Relaxed structures from a DFT study of gaseous AlF2Cl; name: chlorodifluoroaluminium

They can include metastable forms and fragments. An ion may have rearranged or come apart. Learned potentials proposed many of the starting structures.

The cation of AlF2Cl (1 Al, 1 Cl and 2 F atoms, charge +1, doublet), relaxed in ωB97X-D3(BJ):
4
pbc="F F F"
Al 0.167 0.23 -0.23
F -0.683 0.187 -1.591
F 1.407 0.793 0.622
Cl -0.891 -1.21 1.199

The anion of AlF2Cl (1 Al, 1 Cl and 2 F atoms, charge -1, doublet), relaxed in ωB97X-D3(BJ):
4
pbc="F F F"
Al 0.423 -0.285 -0.079
F -0.16 -0.01 -1.655
F 1.035 1.171 0.556
Cl -1.299 -0.877 1.178
